Relaxed point defects in GeS2 (I-42d)

Each is one defect in a periodic cell, named by the atoms that it adds and removes. Nearby atoms may have rearranged, and its site needn't be the most stable one. Unless it was free, the lattice is the bulk crystal's, which may come from another functional.

One interstitial Co atom (CoGe16S32, charge +3, atomic moments summing to 3.4 μB), loosely relaxed in r2SCAN:
49
Lattice="-11.3525 0 0 0 -11.3525 0 -5.6762 -5.6762 9.018" pbc="T T T"
S -7.008 -7.053 1.007
S -1.305 -7.05 0.962
S -4.38 -4.256 1.009
S -10.065 -9.871 1.08
S -4.341 -9.911 1.073
S -10.016 -4.287 1.075
S -6.968 -1.454 1.081
S -1.334 -1.442 1.082
Ge -5.687 -8.463 2.092
Co -2.841 -5.681 2.145
Ge -11.346 -2.867 2.139
Ge -11.336 -8.458 2.236
Ge -5.694 -2.824 2.275
S -4.21 -12.887 3.314
S -12.774 -9.767 3.307
S -7.028 -9.724 3.324
S -9.922 -7.128 3.314
S -4.231 -7.137 3.342
S -10 -12.948 3.367
S -12.811 -4.199 3.371
S -7.089 -4.17 3.36
Ge -8.512 -8.461 4.429
Ge -2.898 -14.198 4.538
Ge -14.148 -8.491 4.504
Ge -8.52 -2.85 4.488
S -7.192 -12.763 5.545
S -9.822 -9.904 5.522
S -4.145 -9.924 5.525
S -12.859 -12.802 5.572
S -7.2 -7.06 5.582
S -12.875 -7.045 5.603
S -9.825 -4.3 5.6
S -4.194 -4.264 5.65
Ge -8.479 -11.295 6.63
Ge -14.174 -11.334 6.651
Ge -14.211 -5.67 6.766
Ge -8.514 -5.69 6.772
S -7.066 -9.958 7.741
S -15.597 -12.628 7.785
S -9.821 -12.621 7.849
S -12.745 -10.02 7.753
S -12.743 -15.722 7.854
S -7.092 -15.719 7.87
S -15.589 -6.979 7.922
S -9.925 -7.007 7.874
Ge -5.636 -11.256 8.839
Ge -11.378 -11.37 8.852
Ge -5.682 -17.019 9.012
Ge -11.327 -5.689 8.991

One interstitial Co atom (CoGe16S32, charge +1, atomic moments summing to 1.9 μB), loosely relaxed in r2SCAN:
49
Lattice="-11.3525 0 0 0 -11.3525 0 -5.6762 -5.6762 9.018" pbc="T T T"
Ge -5.668 -11.331 0.038
Ge -11.362 -5.697 0.04
S -4.333 -9.912 1.113
S -1.345 -7.125 1.103
S -6.888 -6.982 1.149
S -4.246 -4.147 1.121
S -1.425 -1.535 1.122
S -6.938 -1.434 1.137
S -10.136 -10.054 1.168
S -10.092 -4.255 1.151
Ge -11.394 -8.544 2.24
Ge -5.632 -8.477 2.238
Ge -11.403 -2.896 2.323
Ge -5.62 -2.78 2.316
S -7.085 -9.796 3.302
S -9.936 -7.223 3.299
S -9.965 -12.892 3.359
S -12.78 -9.818 3.423
S -4.228 -7.204 3.406
S -7.055 -4.136 3.361
S -4.221 -12.853 3.473
S -12.794 -4.175 3.485
Ge -8.515 -8.512 4.427
Ge -8.508 -2.837 4.455
Ge -14.191 -14.191 4.61
Ge -14.195 -8.516 4.553
S -7.196 -12.758 5.567
S -9.827 -9.915 5.576
S -7.2 -7.117 5.581
S -9.819 -4.254 5.581
S -12.869 -12.785 5.723
S -4.138 -9.948 5.676
S -12.904 -7.105 5.696
S -4.165 -4.258 5.707
Ge -8.531 -11.36 6.66
Ge -8.488 -5.662 6.663
Ge -14.167 -11.334 6.813
Ge -14.218 -5.691 6.815
S -9.902 -6.985 7.847
S -12.762 -15.737 7.908
S -7.115 -15.749 7.864
S -15.608 -12.641 7.921
S -9.898 -12.629 7.863
S -12.736 -9.997 7.906
S -7.118 -10.037 7.85
S -15.632 -7.026 7.924
Co -8.511 -8.517 8.798
Ge -11.272 -11.287 8.981
Ge -5.751 -5.737 8.99

One interstitial Co atom (CoGe16S32, charge -1, atomic moments summing to 1.9 μB), loosely relaxed in r2SCAN:
49
Lattice="-11.3525 0 0 0 -11.3525 0 -5.6762 -5.6762 9.018" pbc="T T T"
Ge -5.662 -0.045 0.021
Ge -11.232 -11.247 0.533
S -9.759 -9.356 0.92
S -6.978 -7.141 1.053
S -1.292 -7.005 1.14
S -4.322 -4.263 1.117
S -10.151 -4.248 1.122
S -6.953 -1.474 1.144
S -4.355 -9.991 1.152
S -1.728 -1.837 1.166
Ge -5.652 -8.518 2.222
Ge -11.173 -8.346 2.193
Ge -11.593 -2.963 2.283
Ge -5.675 -2.871 2.316
S -12.626 -9.768 3.209
S -10.061 -12.983 3.312
S -4.2 -7.191 3.273
S -7.139 -4.2 3.349
S -7.089 -9.755 3.389
S -4.305 -12.974 3.528
S -9.941 -7.033 3.533
S -12.74 -4.299 3.665
Ge -14.071 -8.492 4.354
Ge -8.6 -2.894 4.447
Ge -8.493 -8.407 4.497
Ge -14.209 -2.939 4.623
S -7.272 -12.767 5.482
S -4.059 -9.891 5.461
S -9.84 -9.882 5.552
S -12.889 -7.128 5.617
S -12.913 -12.781 5.662
S -7.141 -7.112 5.695
S -9.766 -4.311 5.713
S -4.16 -4.291 5.793
Ge -8.577 -11.376 6.609
Ge -14.197 -11.284 6.694
Ge -14.227 -5.78 6.871
Ge -8.33 -5.602 6.859
S -15.689 -12.551 7.741
S -7.164 -10.039 7.748
S -12.68 -15.795 7.837
S -9.945 -12.634 7.829
S -12.784 -10.016 7.878
S -9.883 -7.004 7.853
S -6.957 -15.713 7.967
S -15.543 -6.931 8.13
Co -8.68 -8.696 8.82
Ge -11.377 -11.355 8.977
Ge -5.717 -11.313 8.973

One interstitial Co atom (CoGe16S32, charge -3, atomic moments summing to 1.8 μB), loosely relaxed in r2SCAN:
49
Lattice="-11.3525 0 0 0 -11.3525 0 -5.6762 -5.6762 9.018" pbc="T T T"
Ge -11.138 -5.82 0.132
Ge -5.765 -5.643 0.504
S -3.886 -3.708 0.807
S -6.878 -1.409 1.037
S -1.88 -0.848 1.032
S -10.161 -9.949 1.123
S -7.259 -7.488 1.059
Co -1.699 -3.03 1.074
S -4.467 -9.968 1.196
S -1.251 -7.164 1.188
S -9.659 -4.836 1.452
Ge -10.958 -3.055 1.857
Ge -5.347 -2.722 2.07
Ge -5.898 -8.623 2.288
Ge -11.398 -8.601 2.368
S -6.804 -4.187 2.962
S -9.774 -12.991 3.083
S -12.827 -4.118 3.201
S -4.4 -7.288 3.359
S -12.865 -9.86 3.48
S -4.299 -12.811 3.578
S -7.125 -9.967 3.594
S -9.999 -7.376 3.584
Ge -8.219 -2.815 4.24
Ge -14.137 -2.86 4.445
Ge -2.985 -8.553 4.536
Ge -8.567 -8.672 4.698
S -9.664 -4.225 5.25
S -12.86 -12.828 5.643
S -4.162 -4.254 5.591
S -7.298 -12.724 5.672
S -4.198 -10.038 5.657
S -13.059 -7.133 5.685
S -7.242 -7.143 5.671
S -9.844 -9.977 5.925
Ge -8.516 -5.542 6.598
Ge -14.145 -11.401 6.795
Ge -14.337 -5.687 6.802
Ge -8.541 -11.446 7.1
S -7.054 -15.547 7.595
S -10.081 -6.765 7.597
S -12.91 -15.679 7.85
S -15.641 -12.779 7.76
S -12.816 -10.145 7.947
S -15.782 -6.939 7.975
S -10.059 -12.669 8.135
S -6.863 -9.957 8.321
Ge -11.406 -16.928 8.926
Ge -5.943 -16.916 8.989

One interstitial Co atom (CoGe16S32, charge -2, atomic moments summing to 1.1 μB), relaxed in r2SCAN:
49
Lattice="-11.3525 0 0 0 -11.3525 0 -5.6762 -5.6762 9.018" pbc="T T T"
Ge -5.808 -5.673 0.256
Ge -11.221 -11.263 0.463
S -9.74 -9.417 0.912
S -7.196 -7.434 0.957
S -4.37 -10.012 1.136
S -1.291 -7.011 1.112
S -10.161 -4.216 1.13
S -4.162 -4.11 1.145
S -6.894 -1.472 1.132
S -1.653 -1.691 1.181
Ge -11.174 -8.36 2.149
Ge -5.777 -8.603 2.166
Ge -11.541 -2.898 2.31
Ge -5.573 -2.824 2.319
S -12.656 -9.758 3.155
S -4.294 -7.247 3.197
S -7.078 -4.16 3.326
S -10.002 -12.957 3.358
S -7.096 -9.868 3.452
S -9.928 -7.087 3.499
S -4.301 -12.892 3.613
S -12.737 -4.225 3.652
Ge -2.791 -8.507 4.295
Ge -8.511 -8.489 4.489
Ge -8.53 -2.877 4.479
Ge -14.195 -14.229 4.653
S -4.089 -9.916 5.434
S -9.888 -9.902 5.549
S -12.913 -7.129 5.505
S -7.285 -12.753 5.588
S -7.131 -7.133 5.606
S -12.885 -12.769 5.722
S -9.747 -4.326 5.669
S -4.158 -4.28 5.766
Ge -8.654 -11.353 6.715
Ge -14.17 -11.232 6.719
Ge -14.222 -5.8 6.794
Ge -8.336 -5.666 6.797
S -15.691 -12.498 7.74
S -12.659 -15.866 7.762
S -7.223 -9.949 7.801
S -9.805 -7.095 7.832
S -6.977 -15.777 7.945
S -12.806 -10.01 7.931
S -10.003 -12.552 7.957
S -15.54 -6.944 8.073
Ge -5.749 -11.259 8.951
Co -8.55 -8.589 8.951
Ge -11.275 -5.768 8.976

One interstitial Co atom (CoGe16S32, atomic moments summing to 1.1 μB), loosely relaxed in r2SCAN:
49
Lattice="-11.3525 0 0 0 -11.3525 0 -5.6762 -5.6762 9.018" pbc="T T T"
Ge -5.629 -5.595 0.005
Ge -0.048 -0.068 0.007
S -10.107 -9.993 1.145
S -4.327 -9.927 1.088
S -6.922 -7.055 1.115
S -1.355 -7.115 1.081
S -4.224 -4.143 1.116
S -1.438 -1.529 1.122
S -6.909 -1.429 1.141
S -10.118 -4.259 1.154
Ge -11.387 -8.512 2.217
Ge -5.641 -8.513 2.209
Ge -11.398 -2.868 2.325
Ge -5.617 -2.803 2.315
S -7.093 -9.825 3.284
S -9.932 -7.2 3.285
S -9.947 -12.896 3.392
S -12.77 -9.81 3.391
S -4.25 -7.209 3.376
S -7.06 -4.135 3.39
S -4.234 -12.859 3.489
S -12.779 -4.162 3.498
Ge -8.512 -8.513 4.398
Ge -2.847 -8.514 4.51
Ge -8.502 -2.84 4.506
Ge -14.189 -14.189 4.608
S -9.835 -9.918 5.516
S -7.186 -7.108 5.514
S -7.206 -12.738 5.607
S -4.141 -9.945 5.634
S -9.802 -4.275 5.628
S -12.879 -12.775 5.727
S -12.904 -7.106 5.652
S -4.151 -4.266 5.708
Ge -8.54 -11.301 6.69
Ge -8.482 -5.73 6.693
Ge -14.187 -11.324 6.807
Ge -14.201 -5.703 6.809
S -12.743 -15.763 7.897
S -7.097 -15.789 7.86
S -15.638 -12.612 7.904
S -9.924 -12.585 7.861
S -12.775 -9.995 7.916
S -7.204 -9.907 7.895
S -9.813 -7.126 7.893
S -15.606 -7.028 7.928
Ge -5.748 -11.313 9.006
Co -8.501 -8.514 9.014
Ge -11.283 -5.716 8.994

One interstitial Co atom (CoGe16S32, charge +2, atomic moments summing to 2.8 μB), loosely relaxed in r2SCAN:
49
Lattice="-11.3525 0 0 0 -11.3525 0 -5.6762 -5.6762 9.018" pbc="T T T"
S -1.086 -7.212 0.982
S -4.626 -4.136 0.964
S -9.97 -9.975 1.138
S -4.427 -9.911 1.104
S -7.109 -7.086 1.103
S -9.909 -4.301 1.104
S -1.247 -1.454 1.082
S -7.072 -1.382 1.117
Co -2.736 -5.491 1.289
Ge -5.704 -8.453 2.187
Ge -11.303 -2.897 2.155
Ge -11.238 -8.61 2.335
Ge -5.811 -2.731 2.329
S -12.868 -4.26 3.144
S -4.159 -7.102 3.177
S -4.234 -12.875 3.305
S -12.779 -9.845 3.33
S -9.996 -12.959 3.406
S -7.023 -9.741 3.43
S -9.914 -7.23 3.454
S -7.094 -4.127 3.469
Ge -2.804 -8.455 4.402
Ge -2.894 -2.918 4.402
Ge -8.56 -14.208 4.573
Ge -8.471 -8.496 4.586
S -12.88 -12.852 5.454
S -4.147 -9.9 5.458
S -4.173 -4.315 5.549
S -12.865 -7.077 5.564
S -7.239 -12.766 5.687
S -9.806 -9.934 5.698
S -7.197 -7.104 5.741
S -9.833 -4.262 5.716
Ge -14.186 -11.371 6.505
Ge -14.185 -5.683 6.709
Ge -8.524 -11.351 6.799
Ge -8.512 -5.669 6.845
S -15.6 -12.661 7.652
S -12.776 -10.085 7.652
S -12.789 -15.716 7.832
S -15.585 -6.983 7.846
S -7.063 -15.707 7.923
S -9.942 -6.974 7.946
S -9.773 -12.583 8.222
S -7.242 -10.129 8.248
Ge -16.826 -11.37 8.938
Ge -11.543 -11.381 8.931
Ge -11.404 -17.011 9.001
Ge -16.981 -5.678 8.995
